Relaxed structures: amorphous SiO2/HfO2 with an oxide layer of 75% Ag and 25% Li

Each slab has the added oxide between SiO2 below and HfO2 above. Learned potentials melted, quenched and relaxed it. DFT then relaxed only its middle, for up to 12 steps.

A slab (Ag6Hf24Li2O100Si24), relaxed in r2SCAN:
156
Lattice="10.5 0 0 0 10.5 0 0 0 29" pbc="T T F"
O 0.076 7.246 5.461
O 2.615 6.814 5.637
O 3.907 4.44 6.042
O 7.717 6.801 5.991
O 5.443 2.107 6.128
O 1.752 9.341 6.103
O 6.523 4.466 6.179
Si 1.427 7.761 6.213
O 3.986 0.092 6.288
O 5.176 6.732 6.28
Si 9.23 7.217 6.391
Si 3.738 6.014 6.47
O 6.92 10.473 6.473
Si 5.208 3.607 6.605
O 9.103 8.836 6.576
Si 6.545 5.991 6.747
Si 5.449 0.635 6.807
Si 2.524 10.424 7.035
Si 8.323 10.082 7.244
O 1.488 1.186 7.261
O 9.348 0.839 7.446
O 9.539 5.99 7.435
O 10.342 3.313 7.475
O 1.266 7.563 7.83
Si 0.108 1.765 7.955
O 3.376 6.123 8.055
O 5.057 3.62 8.221
Si 10.142 4.735 8.255
O 5.37 0.556 8.427
O 6.45 5.825 8.397
O 2.964 9.984 8.554
O 7.96 9.428 8.671
Si 2.001 6.512 8.826
O 1.083 5.178 8.866
Si 5.653 4.68 9.285
Si 4.172 0.146 9.432
O 0.183 1.734 9.583
O 9.2 4.554 9.575
O 6.779 3.808 10.097
O 2.376 7.262 10.134
Li 2.035 2.718 10.249
Si 8.308 9.301 10.249
O 4.546 5.255 10.291
O 3.537 1.373 10.354
O 4.882 9.746 10.51
O 8.391 0.39 10.639
O 9.797 8.719 10.671
Si 8.239 4.027 10.79
Si 9.692 1.307 10.893
O 7.09 8.454 10.912
O 9.057 2.715 11.371
Si 5.643 8.832 11.591
O 3.285 3.466 11.66
Si 2.86 7.474 11.651
O 0.238 0.409 11.754
Si 4.013 4.926 11.807
O 4.455 7.736 11.807
Si 3.793 1.898 11.948
Si 0.249 9.247 11.952
O 7.926 4.976 12.068
O 1.799 8.641 12.054
O 2.817 5.951 12.261
O 5.346 1.86 12.381
O 5.281 4.915 12.752
O 2.793 1.318 13.022
O 5.965 9.488 12.977
Si 6.822 4.859 13.313
O 10.057 8.877 13.321
Si 5.902 2.087 13.941
O 6.947 3.34 13.894
O 6.908 0.863 14.381
O 6.998 6.002 14.384
Ag 9.815 7.129 14.497
Si 6.495 9.725 14.511
Ag 9.208 1.396 14.685
O 0.596 2.579 14.681
O 4.64 2.288 14.898
O 7.773 8.879 14.914
Ag 0.697 9.744 14.909
Hf 2.55 1.942 15.018
O 5.2 9.548 15.446
O 9.418 5.413 15.684
O 2.078 0.367 16.052
Hf 0.305 3.97 16.198
O 2.412 3.479 16.285
Hf 7.597 6.264 16.322
Ag 8.991 9.453 16.59
O 6.852 4.704 17.096
Li 5.961 3.025 17.167
O 1.154 5.362 17.349
Ag 0.581 7.336 17.312
O 6.645 7.816 17.281
O 6.907 0.249 17.42
Hf 5.362 9.549 17.428
O 10.252 2.783 17.605
O 4.184 6.014 17.656
O 0.368 9.405 17.695
O 4.036 0.638 17.76
O 3.367 8.572 18.05
Hf 2.198 10.125 17.99
Hf 2.909 4.58 18.07
O 4.586 3.383 18.422
O 8.434 6.311 18.357
O 7.434 2.708 18.581
Hf 7.516 4.591 19.059
O 8.42 9.348 19.146
Hf 7.615 0.86 19.181
O 2.122 3.066 19.312
Hf 4.161 7.075 19.257
Hf 7.343 7.769 19.294
Hf 3.971 1.837 19.402
O 5.568 8.646 19.403
Hf 0.102 2.845 19.581
O 2.346 0.478 19.797
O 2.638 5.858 19.798
O 6.03 5.922 19.824
Ag 10.46 8.502 19.774
O 5.749 0.845 19.92
O 9.525 1.141 19.871
O 9.37 4.374 19.904
O 0.625 1.962 21.508
O 4.116 1.961 21.508
O 7.622 1.957 21.506
O 0.628 7.209 21.489
O 4.111 7.209 21.49
O 7.622 7.203 21.487
O 0.623 4.679 21.701
O 4.123 4.68 21.701
O 7.623 4.675 21.692
O 0.626 9.934 21.691
O 4.121 9.934 21.691
O 7.623 9.93 21.684
Hf 5.874 0.547 21.983
Hf 9.375 0.547 21.984
Hf 2.373 0.553 21.988
Hf 2.373 5.797 21.98
Hf 5.874 5.791 21.975
Hf 9.373 5.79 21.975
Hf 0.623 3.21 23.095
Hf 4.123 3.21 23.095
Hf 7.623 3.208 23.091
Hf 0.625 8.457 23.076
Hf 4.121 8.459 23.076
Hf 7.624 8.456 23.071
O 5.871 7.163 23.441
O 9.374 7.16 23.443
O 2.372 1.914 23.471
O 5.873 1.912 23.461
O 9.373 1.91 23.463
O 2.373 4.359 23.514
O 5.876 4.356 23.514
O 9.37 4.355 23.513
O 2.372 7.164 23.454
O 2.373 9.607 23.508
O 5.875 9.603 23.503
O 9.372 9.6 23.501

A slab (Ag6Hf24Li2O100Si24), relaxed in r2SCAN:
156
Lattice="10.5 0 0 0 10.5 0 0 0 28" pbc="T T F"
O 3.533 9.895 5.04
O 1.272 0.677 5.129
O 3.287 2.171 5.096
O 3.229 7.18 5.39
O 9.991 2.781 5.483
Si 2.821 0.724 5.643
O 2.45 4.68 5.607
O 9.232 0.253 5.832
O 5.011 3.895 5.784
Si 0.002 1.269 5.89
O 7.404 2.807 5.939
Si 3.462 3.5 6.003
Si 3.416 8.642 6.071
Si 2.376 6.126 6.301
Si 8.826 3.444 6.411
O 8.62 5.064 6.51
O 0.836 6.633 6.463
Si 6.089 3.212 6.787
O 1.993 8.897 6.867
O 4.726 8.61 7.004
O 7.237 9.408 6.958
Si 8.752 9.887 7.132
O 3.221 0.674 7.249
O 6.768 6.92 7.203
O 9.786 8.64 7.304
O 0.48 1.343 7.45
Si 0.744 7.982 7.393
O 5.498 1.942 7.609
O 3.233 3.182 7.602
Si 7.53 5.58 7.626
Si 6.188 8.374 7.622
O 6.457 4.384 7.838
O 3.021 6.167 7.816
O 9.069 2.975 7.953
Si 3.953 1.817 8.151
O 8.807 0.345 8.451
Si 9.789 1.639 8.51
O 1.163 7.637 8.927
O 8.077 6.061 9.065
Si 2.119 6.334 9.198
O 6.484 8.374 9.228
O 3.892 1.474 9.701
O 0.994 5.243 9.679
O 10.374 1.863 9.99
Si 7.2 7.094 9.988
O 3.264 6.349 10.292
O 5.971 6.313 10.674
O 8.368 7.644 10.983
Si 0.291 5.099 11.148
Ag 8.724 10.395 11.222
Si 3.61 1.407 11.32
Si 4.491 6.543 11.313
O 9.135 5.109 11.41
O 1.992 1.289 11.498
Si 0.587 2.107 11.485
O 0.891 3.712 11.696
O 4.31 8.059 11.768
O 4.047 2.83 11.92
O 4.455 0.172 11.956
O 0.346 6.578 11.963
Si 9.174 6.666 12.033
Ag 8.19 2.71 12.352
O 6.466 3.83 12.482
O 4.319 5.425 12.466
O 10.031 1.655 12.584
Si 4.921 3.923 12.746
Si 4.811 9.253 12.743
O 6.43 8.971 12.91
O 8.944 9.681 13.281
O 8.524 7.104 13.453
Si 7.813 8.681 13.78
O 4.025 9.143 14.127
Li 9.318 0.756 14.187
O 4.639 3.659 14.353
Ag 6.638 2.595 14.708
Ag 3.405 7.113 14.703
Ag 5.228 0.007 15.336
Ag 10.254 7.374 15.261
O 7.567 8.696 15.346
O 2.617 5.102 15.366
O 8.476 1.911 15.48
O 2.668 2.268 15.465
Si 3.423 3.684 15.462
Li 9.827 3.169 15.665
O 3.993 3.81 17.017
O 6.493 0.186 17.114
O 1.204 7.205 17.066
O 1.232 0.026 17.163
O 6.645 3.633 17.218
O 9.182 3.839 17.24
O 8.996 7.045 17.21
O 3.731 0.03 17.276
O 6.499 6.977 17.251
O 3.708 7.194 17.264
O 8.98 10.484 17.312
Hf 7.8 1.809 17.416
O 1.411 3.618 17.355
Hf 7.658 8.818 17.404
Hf 2.375 1.714 17.463
Hf 2.401 5.466 17.52
Hf 7.692 5.353 17.699
Hf 2.436 8.87 17.655
Hf 5.166 3.587 18.734
Hf 5.107 7.093 18.74
Hf 5.129 0.148 18.753
Hf 10.321 0.072 18.762
Hf 10.432 3.626 18.792
Hf 10.296 7.147 18.775
O 6.195 8.886 18.866
O 0.947 1.793 18.955
O 6.236 1.857 18.963
O 0.961 5.467 18.971
O 3.686 1.938 19.087
O 8.962 1.9 19.139
O 3.685 5.337 19.139
O 6.229 5.32 19.114
O 0.987 8.833 19.06
O 8.916 8.781 19.194
O 3.69 8.862 19.243
O 8.945 5.406 19.277
O 4.829 0.118 20.87
O 10.08 0.108 20.884
O 4.83 3.615 20.87
O 10.082 3.61 20.887
O 4.83 7.117 20.867
O 10.082 7.112 20.887
O 2.302 0.112 21.065
O 7.554 0.121 21.077
O 2.304 3.615 21.069
O 7.556 3.618 21.075
O 2.301 7.115 21.064
O 7.558 7.12 21.076
Hf 3.42 8.865 21.349
Hf 3.421 1.865 21.351
Hf 8.672 1.868 21.371
Hf 3.42 5.367 21.351
Hf 8.673 5.368 21.371
Hf 8.672 8.871 21.37
Hf 0.84 0.111 22.464
Hf 6.081 0.12 22.459
Hf 0.841 3.612 22.466
Hf 6.082 3.619 22.458
Hf 0.84 7.113 22.466
Hf 6.082 7.12 22.456
O 4.791 1.871 22.827
O 10.049 1.862 22.84
O 4.789 5.372 22.825
O 10.045 5.36 22.844
O 4.789 8.869 22.823
O 10.045 8.868 22.843
O 1.991 1.861 22.883
O 7.232 1.871 22.893
O 1.988 5.366 22.883
O 7.229 5.37 22.888
O 1.989 8.86 22.883
O 7.229 8.871 22.889

A slab (Ag6Hf24Li2O100Si24), relaxed in r2SCAN:
156
Lattice="10.5 0 0 0 10.5 0 0 0 28" pbc="T T F"
O 6.418 1.572 5.166
O 6.151 4.342 5.192
O 4.098 6.416 5.167
O 1.29 6.825 5.211
O 8.534 3.008 5.339
O 9.166 7.465 5.311
O 7.341 9.453 5.473
O 0.769 2.7 5.738
Si 6.956 3.012 5.735
O 6.619 6.899 5.743
O 4.811 10.078 5.731
O 10.021 4.987 5.8
Si 5.498 5.743 5.799
Si 6.309 0.128 5.925
Si 10.364 6.546 5.941
Si 2.75 7.057 5.906
Si 7.791 7.989 6.026
Si 9.867 3.431 6.146
O 2.774 8.665 6.137
O 2.642 0.963 6.196
Si 3.431 10.082 6.559
Si 2.055 2.389 6.694
O 3.116 3.634 6.714
O 5.06 5.32 7.305
O 2.64 6.227 7.3
O 6.863 2.955 7.368
O 6.517 0.387 7.51
O 10.346 6.828 7.552
O 8.091 8.083 7.633
O 9.66 3.035 7.721
Si 3.524 4.917 7.659
O 3.594 10.123 8.166
O 1.585 2.335 8.252
Si 6.589 1.735 8.396
Si 9.029 7.041 8.472
O 8.13 5.674 8.646
Si 0.125 2.572 8.959
Ag 8.89 10.211 8.996
O 5.164 1.904 9.157
O 3.294 4.666 9.221
O 7.713 1.555 9.491
O 5.842 4.345 9.694
Si 3.661 9.677 9.72
O 10.368 1.241 9.81
O 0.038 3.9 9.94
Si 7.063 5.386 9.862
O 9.571 7.587 9.9
O 4.601 8.366 9.909
O 6.419 6.774 10.335
Si 4.378 4.449 10.39
O 2.182 9.322 10.355
O 4.093 0.344 10.784
Si 4.935 1.738 10.763
O 7.995 4.596 10.933
Si 4.952 7.303 11.144
Li 7.93 1.946 11.246
O 3.998 3.061 11.16
Si 9.56 4.253 11.184
O 4.41 5.711 11.403
Si 9.927 7.255 11.46
Ag 1.099 1.082 11.576
O 6.127 1.748 11.84
O 10.122 5.684 11.787
Si 2.195 8.678 11.858
O 0.754 7.968 12.004
O 3.497 7.803 12.094
O 9.468 2.965 12.155
O 8.688 7.949 12.246
O 5.881 7.836 12.432
Si 7.341 7.867 13.073
O 2.197 9.833 13.077
Ag 5.827 3.075 13.426
Ag 0.383 3.17 13.572
Li 5.333 6.241 13.997
O 7.343 6.471 13.964
O 7.255 9.215 14.038
Ag 3.324 3.969 14.645
Hf 2.807 9.995 14.932
O 4.928 0.085 14.965
O 5.412 4.463 14.98
Si 5.99 9.333 15.011
O 5.175 7.936 15.143
O 1.309 4.047 15.193
Si 8.211 6.132 15.3
O 8.874 4.675 15.413
O 9.303 7.332 15.397
O 1.915 1.088 15.522
O 1.251 9.154 15.965
Hf 0.013 4.18 16.576
O 7.093 6.25 16.597
O 6.533 9.47 16.623
Hf 0.388 0.558 16.743
O 4.693 2.443 16.844
O 9.765 2.286 16.939
O 4.221 6.03 16.932
O 3.857 9.374 16.895
O 9.382 9.656 16.938
Hf 5.369 4.281 16.968
Hf 10.425 7.881 16.95
Hf 5.17 0.629 17.234
Hf 5.389 7.665 17.209
O 9.886 5.967 17.417
O 1.585 4.554 17.878
O 7.093 4.048 18.016
O 1.68 7.577 18.131
O 6.94 0.93 18.17
O 1.466 0.308 18.303
Ag 2.35 2.498 18.358
Hf 8.358 2.426 18.523
Hf 2.899 5.843 18.502
Hf 8.206 5.913 18.467
Hf 8.04 9.537 18.463
O 6.891 7.754 18.595
Hf 2.743 9.295 18.567
O 9.385 7.885 18.848
O 4.219 0.393 18.932
O 4.312 4.405 18.901
O 4.176 7.712 18.944
O 9.328 0.662 19.019
O 9.38 4.142 18.997
O 2.991 2.439 20.597
O 8.241 2.439 20.6
O 2.991 5.942 20.598
O 8.241 5.94 20.6
O 2.992 9.439 20.597
O 8.242 9.438 20.599
O 0.269 2.437 20.8
O 5.52 2.439 20.795
O 0.269 5.936 20.798
O 5.52 5.938 20.794
O 0.27 9.437 20.797
O 5.519 9.439 20.794
Hf 4.409 0.69 21.082
Hf 9.659 0.685 21.084
Hf 4.408 4.189 21.081
Hf 9.657 4.186 21.086
Hf 4.407 7.689 21.08
Hf 9.657 7.686 21.085
Hf 1.745 2.436 22.185
Hf 6.994 2.437 22.185
Hf 1.745 5.936 22.185
Hf 6.994 5.938 22.185
Hf 1.746 9.435 22.184
Hf 6.993 9.438 22.184
O 0.6 0.685 22.61
O 3.042 0.688 22.554
O 5.849 0.689 22.607
O 8.29 0.687 22.557
O 0.599 4.186 22.613
O 3.04 4.188 22.553
O 5.849 4.189 22.608
O 8.29 4.189 22.558
O 0.601 7.686 22.609
O 3.041 7.689 22.556
O 5.849 7.689 22.606
O 8.29 7.689 22.559

A slab (Ag6Hf24Li2O100Si24), relaxed in r2SCAN:
156
Lattice="10.5 0 0 0 10.5 0 0 0 28" pbc="T T F"
O 2.559 4.74 5.141
O 5.259 4.156 5.211
O 4.433 6.752 5.155
O 10.474 4.151 5.478
Si 4.066 5.213 5.589
O 2.59 8.597 5.588
O 5.955 1.586 5.696
O 5.133 9.379 5.651
O 7.864 3.404 5.889
O 10.284 9.016 5.866
Si 4.122 8.143 5.994
Si 6.244 3.152 6.075
Si 1.242 4.993 6.093
O 0.971 6.608 6.124
O 7.634 10.082 6.152
Si 6.064 0.06 6.309
Si 1.165 8.214 6.295
Si 9.262 3.897 6.553
Si 8.955 9.348 6.792
O 3.843 5.244 7.188
O 9.126 5.378 7.195
O 8.441 7.936 7.365
O 5.896 3.523 7.621
O 1.379 4.453 7.645
O 4.256 7.725 7.592
O 5.434 0.229 7.809
O 9.848 2.943 7.768
O 1.408 8.662 7.829
O 6.817 6.023 7.969
Si 8.358 6.497 8.045
O 9.446 10.3 8.006
Si 3.867 6.323 8.382
Si 0.545 3.571 8.742
Si 6.134 4.733 8.683
Si 6.368 0.09 9.178
O 2.449 6.779 9.212
O 7.234 1.466 9.308
Si 1.313 8.001 9.284
O 10.151 8.124 9.292
O 7.491 9.388 9.328
Si 9.142 9.471 9.348
O 4.851 5.532 9.383
O 1.438 2.619 9.713
O 8.481 6.503 9.673
O 10.327 4.608 9.762
O 6.825 3.984 9.96
Si 7.37 2.55 10.499
O 5.423 10.457 10.478
O 9.678 10.164 10.68
O 1.506 8.743 10.763
O 8.879 2.783 10.985
Si 9.803 4.09 11.22
Si 1.829 2.823 11.337
Si 8.603 6.719 11.278
O 3.203 3.563 11.645
Si 0.053 9.133 11.604
O 6.612 1.875 11.809
O 9.76 7.742 11.824
O 8.985 5.275 11.918
O 7.201 7.194 11.851
Ag 3.482 8.265 11.909
Si 5.987 0.31 11.987
O 0.605 3.657 12.033
O 1.872 1.365 12.094
O 6.989 9.663 12.515
Ag 2.951 5.49 12.686
Li 3.714 2.107 12.809
O 0.236 9.967 12.931
O 4.765 0.482 12.963
Si 6.67 8.13 13.104
O 5.102 7.783 13.241
Si 1.221 0.674 13.459
Ag 6.115 3.244 13.754
O 2.129 7.243 13.827
O 2.404 10.127 13.999
O 7.478 7.65 14.442
O 0.6 1.699 14.469
Ag 5.135 5.919 14.481
O 3.692 2.11 14.615
Ag 8.449 5.615 14.652
Si 2.097 8.588 14.707
Hf 4.434 0.179 14.969
O 10.192 4.469 14.964
Li 1.209 5.684 15.038
O 6.14 9.721 15.272
O 0.702 8.725 15.478
O 5.372 4.089 15.631
O 3.479 8.832 15.595
Hf 0.331 3.04 16.079
Ag 7.351 3.042 16.216
O 2.109 4.375 16.226
Hf 3.714 3.058 16.407
Hf 7.085 8.352 16.436
O 4.922 1.274 16.654
O 2.014 1.852 16.837
O 9.214 1.97 16.765
O 5.528 6.846 16.798
O 8.857 6.903 16.828
O 1.983 7.074 17.074
Hf 10.447 8.196 17.244
O 8.617 9.449 17.212
Hf 3.921 8.086 17.461
O 5.755 9.139 17.819
O 0.118 4.481 17.899
O 3.895 4.424 18.066
O 7.279 4.425 18.107
Hf 1.977 5.412 18.165
O 0.402 9.871 18.184
Hf 9.087 0.674 18.275
O 3.368 9.776 18.293
Hf 5.647 5.53 18.418
Hf 8.908 5.598 18.419
Hf 5.311 0.473 18.465
Hf 1.929 0.722 18.475
O 7.175 1.27 18.801
O 3.778 6.794 18.945
O 0.116 6.918 18.878
O 0.201 1.743 18.979
O 3.727 1.72 18.968
O 7.212 6.846 18.954
O 1.954 0.425 20.556
O 5.452 0.425 20.556
O 8.956 0.425 20.556
O 1.952 5.676 20.554
O 5.454 5.676 20.555
O 8.955 5.676 20.553
O 1.954 2.95 20.748
O 8.951 2.951 20.748
O 1.953 8.202 20.746
O 5.454 8.202 20.749
O 8.953 8.201 20.748
O 5.454 2.951 20.75
Hf 0.202 1.836 21.038
Hf 3.703 1.836 21.039
Hf 7.202 1.836 21.039
Hf 0.202 7.086 21.036
Hf 3.703 7.087 21.037
Hf 7.203 7.087 21.037
Hf 1.954 4.422 22.137
Hf 5.454 4.422 22.138
Hf 8.953 4.423 22.137
Hf 1.954 9.672 22.138
Hf 5.454 9.672 22.139
Hf 8.955 9.672 22.139
O 0.204 0.467 22.513
O 3.703 0.466 22.514
O 7.203 0.465 22.513
O 0.202 5.716 22.511
O 3.702 5.716 22.511
O 7.205 5.716 22.51
O 0.203 3.275 22.561
O 3.704 3.275 22.564
O 7.203 3.274 22.566
O 0.204 8.524 22.562
O 3.702 8.524 22.563
O 7.204 8.524 22.565

A slab (Ag6Hf24Li2O100Si24), relaxed in r2SCAN:
156
Lattice="10.5 0 0 0 10.5 0 0 0 28" pbc="T T F"
O 8.712 0.802 5.174
O 3.571 0.845 5.341
O 0.924 1.578 5.288
O 3.072 6.178 5.329
O 9.361 3.34 5.416
O 2.744 3.464 5.429
O 8.337 8.736 5.615
O 6.132 10.405 5.572
O 0.664 5.128 5.737
Si 9.87 1.815 5.753
O 8.807 6.131 5.825
O 4.128 8.732 5.799
Si 2.43 1.911 5.857
Si 7.721 10.218 5.917
Si 2.249 4.91 5.978
Si 4.583 10.281 6.098
Si 9.651 4.77 6.159
Si 3.612 7.319 6.386
Si 8.448 7.494 6.655
O 4.711 6.505 7.264
O 7.008 7.413 7.349
O 9.931 1.533 7.357
O 2.352 7.602 7.395
O 2.51 1.845 7.485
O 7.852 10.403 7.53
O 2.392 4.998 7.603
O 4.439 0.126 7.701
O 9.295 4.494 7.732
O 9.434 7.773 7.933
O 7.606 2.42 8.026
O 6.715 4.896 8.114
Si 6.062 6.389 8.124
Si 8.604 1.15 8.21
Si 2.115 6.365 8.434
Si 3.667 1.329 8.503
Si 7.96 3.932 8.484
O 4.771 2.489 8.879
O 0.653 6.374 9.087
Li 2.959 8.78 9.218
Si 10.107 7.575 9.401
O 2.826 0.422 9.519
O 5.872 7.05 9.573
O 3.07 6.754 9.652
O 8.847 0.905 9.768
O 0.364 8.953 9.868
O 8.467 3.904 10.026
O 4.508 4.758 9.967
Si 4.61 3.188 10.419
O 9.166 7.115 10.643
O 3.031 2.812 10.78
Si 3.643 5.789 10.82
O 0.528 3.544 11.063
O 3.243 8.897 11.06
Si 3.021 10.45 11.054
Si 5.899 7.31 11.155
Si 9.437 3.682 11.311
Si 8.613 0.855 11.37
O 6.074 8.875 11.386
O 4.446 0.633 11.472
Si 0.476 9.46 11.462
O 1.543 0.227 11.7
O 5.591 3.131 11.661
O 2.471 5.163 11.722
O 7.089 0.642 11.833
Si 1.991 3.573 11.78
O 7.041 6.418 11.838
O 4.522 6.712 11.82
O 9.545 10.143 11.866
O 9.021 2.282 12.039
Si 5.727 10.308 12.04
Si 8.656 6.487 12.077
O 9.186 4.961 12.264
O 0.839 8.2 12.347
Li 2.602 7.766 12.36
O 2.147 3.054 13.283
Ag 6.212 4.505 13.37
O 8.81 7.202 13.501
O 5.388 10.15 13.599
Ag 4.374 2.538 13.985
Ag 0.079 8.914 14.281
Ag 1.815 1.341 14.399
O 8.39 9.733 14.491
Ag 3.637 9.799 14.885
Hf 6.78 0.106 15.023
Ag 9.707 1.105 14.966
O 6.636 5.893 15.136
O 6.217 2.053 15.248
Hf 7.85 7.522 15.271
O 6.257 8.711 15.587
O 1.615 10.092 15.55
O 9.395 7.852 16.597
O 4.562 3.798 16.876
O 4.627 0.254 17.035
O 7.092 0.296 17.04
O 9.853 0.291 17.003
Hf 5.719 5.53 17.02
O 1.66 7.46 16.971
O 4.535 7.297 17.107
Hf 0.662 9.151 17.107
Hf 5.997 2.221 17.312
O 7.179 4.067 17.373
O 7.107 7.021 17.454
Hf 5.878 8.962 17.619
O 2.323 2.159 18.219
Hf 2.996 7.347 18.405
Hf 8.631 0.356 18.532
Hf 8.755 7.442 18.542
O 2.116 9.432 18.481
Hf 3.334 0.52 18.574
Hf 3.345 3.86 18.574
O 2.291 5.484 18.628
Hf 8.718 3.657 18.68
O 7.437 2.033 18.758
O 7.467 9.093 18.849
O 9.491 5.555 18.915
O 4.779 2.109 19.021
O 9.918 2.134 19.026
O 4.95 5.39 18.98
O 10.016 9.03 18.975
O 4.575 9.064 19.093
O 3.52 0.328 20.681
O 8.773 0.323 20.679
O 3.521 3.816 20.672
O 8.775 3.834 20.671
O 3.526 7.305 20.677
O 8.778 7.333 20.67
O 0.799 0.324 20.885
O 6.045 0.326 20.875
O 0.798 3.827 20.873
O 6.05 3.825 20.859
O 0.805 7.328 20.87
O 6.051 7.321 20.861
Hf 4.929 2.076 21.161
Hf 10.186 2.077 21.164
Hf 4.93 5.571 21.155
Hf 10.185 5.58 21.157
Hf 4.937 9.07 21.159
Hf 10.185 9.074 21.168
Hf 2.27 0.323 22.269
Hf 7.517 0.327 22.259
Hf 2.269 3.823 22.26
Hf 7.514 3.829 22.252
Hf 2.269 7.319 22.262
Hf 7.519 7.324 22.252
O 3.56 2.076 22.637
O 8.805 2.083 22.625
O 3.559 5.562 22.631
O 8.806 5.583 22.622
O 3.561 9.066 22.625
O 8.809 9.075 22.635
O 1.119 2.077 22.694
O 6.367 2.082 22.684
O 1.116 5.577 22.689
O 6.364 5.576 22.681
O 1.121 9.069 22.699
O 6.37 9.072 22.683

A slab (Ag6Hf24Li2O100Si24), relaxed in r2SCAN:
156
Lattice="10.5 0 0 0 10.5 0 0 0 28" pbc="T T F"
O 4.519 5.859 5.102
O 6.736 7.377 5.241
O 4.384 8.617 5.204
O 4.951 3.143 5.436
O 5.227 0.574 5.638
O 8.844 5.83 5.579
Si 5.155 7.275 5.625
O 8.979 3.137 5.778
O 2.621 10.382 5.891
O 0.638 4.596 6.035
Si 4.517 4.554 6.093
Si 4.161 9.939 6.11
Si 8.043 7.101 6.176
O 9.036 8.365 6.238
O 8.569 0.456 6.284
O 1.422 2.11 6.346
Si 9.541 4.578 6.295
Si 5.426 1.963 6.454
Si 8.461 1.982 6.8
O 3.075 4.313 6.786
Si 1.598 0.597 6.926
Si 1.624 3.633 6.9
O 6.899 2.22 7.019
Si 9.264 9.726 7.074
O 0.322 10.137 7.119
O 5.689 4.797 7.2
O 5.017 7.252 7.251
O 7.51 6.721 7.673
O 4.37 9.854 7.75
O 4.508 1.939 7.807
O 9.303 4.631 7.928
Si 6.006 6.187 7.972
O 9.339 2.092 8.181
O 2.257 0.732 8.405
O 1.1 3.578 8.453
O 8.564 9.489 8.542
Si 3.866 0.668 8.591
Si 10.008 3.449 8.813
Ag 9.16 6.424 9.448
O 5.986 6.074 9.549
O 4.413 0.567 10.063
O 3.805 5.042 10.219
Si 8.243 9.352 10.174
O 9.678 3.62 10.375
O 7.842 7.844 10.506
O 6.918 10.235 10.637
Si 4.879 6.16 10.705
O 4.039 7.528 10.661
O 9.677 9.665 10.903
O 2.7 2.869 10.982
O 1.178 5.063 11.045
Si 2.688 4.466 11.201
Si 5.443 0.165 11.259
O 1.125 0.784 11.273
O 1.849 8.895 11.376
Si 10.455 4.19 11.727
Si 3.353 8.446 11.822
Si 0.546 9.847 11.777
Si 1.879 1.949 12.038
O 5.642 5.885 12.116
Ag 8.488 6.617 12.065
O 4.527 9.554 12.081
O 5.604 1.426 12.22
O 0.658 2.952 12.546
O 3.148 4.829 12.713
O 9.562 4.966 12.784
O 3.14 7.527 13.129
O 2.877 1.526 13.233
O 0.243 9.801 13.346
Si 5.743 5.381 13.675
O 5.961 3.774 13.756
Si 2.99 6.066 13.828
Hf 4.79 2.113 13.92
O 7.042 6.067 14.393
Ag 8.126 3.505 14.465
Li 10.397 5.429 14.516
O 1.675 5.874 14.648
O 4.466 5.875 14.559
Ag 1.576 3.419 14.802
Ag 1.78 0.222 14.925
O 5.825 0.858 14.991
Ag 9.419 9.883 15.006
O 6.772 8.829 15.306
O 3.662 2.995 15.414
O 9.991 3.833 15.506
O 4.163 9.477 15.738
Si 5.727 9.973 15.816
Hf 6.998 7.033 16.112
O 8.902 7.02 16.911
O 1.592 9.631 17.047
O 1.661 1.768 17.135
O 8.776 1.783 17.134
O 5.183 7.346 17.095
O 9.013 9.658 17.14
O 1.825 7.176 17.234
Hf 10.346 3.035 17.252
Hf 3.409 8.517 17.314
Hf 3.302 3.093 17.355
O 6.056 10.185 17.407
O 5.21 2.438 17.543
O 6.846 5.348 17.515
Li 7.159 2.924 17.628
Hf 0.017 8.426 17.582
O 1.457 4.233 17.83
O 3.81 4.828 18.333
O 9.181 4.159 18.414
Hf 8.856 0.55 18.645
Hf 1.721 0.481 18.712
Hf 5.219 0.89 18.729
Hf 1.967 5.876 18.714
Hf 8.629 5.945 18.665
Hf 5.33 6.104 18.671
O 3.578 9.96 18.667
O 0.003 6.89 19.097
O 0.079 9.688 19.124
O 10.499 1.755 19.173
O 3.338 1.913 19.203
O 3.568 7.228 19.182
O 7.095 1.557 19.262
O 7.03 7.124 19.293
O 1.774 0.643 20.875
O 5.266 0.641 20.877
O 8.761 0.641 20.877
O 1.77 5.899 20.85
O 5.264 5.895 20.855
O 8.762 5.896 20.851
O 1.773 8.426 21.049
O 8.77 8.425 21.049
O 1.77 3.17 21.06
O 5.266 3.167 21.071
O 8.767 3.167 21.066
O 5.275 8.424 21.052
Hf 0.021 7.31 21.329
Hf 3.522 7.307 21.33
Hf 7.021 7.306 21.333
Hf 0.019 2.055 21.358
Hf 3.518 2.052 21.363
Hf 7.015 2.053 21.364
Hf 1.77 4.648 22.439
Hf 5.266 4.648 22.447
Hf 8.768 4.647 22.441
Hf 1.773 9.886 22.453
Hf 5.273 9.885 22.456
Hf 8.771 9.885 22.454
O 0.02 0.681 22.828
O 3.52 0.679 22.837
O 7.015 0.682 22.838
O 0.017 5.939 22.801
O 3.515 5.939 22.808
O 7.015 5.94 22.809
O 0.02 3.5 22.875
O 3.515 3.497 22.883
O 7.018 3.5 22.881
O 0.022 8.737 22.867
O 3.524 8.736 22.867
O 7.025 8.736 22.872
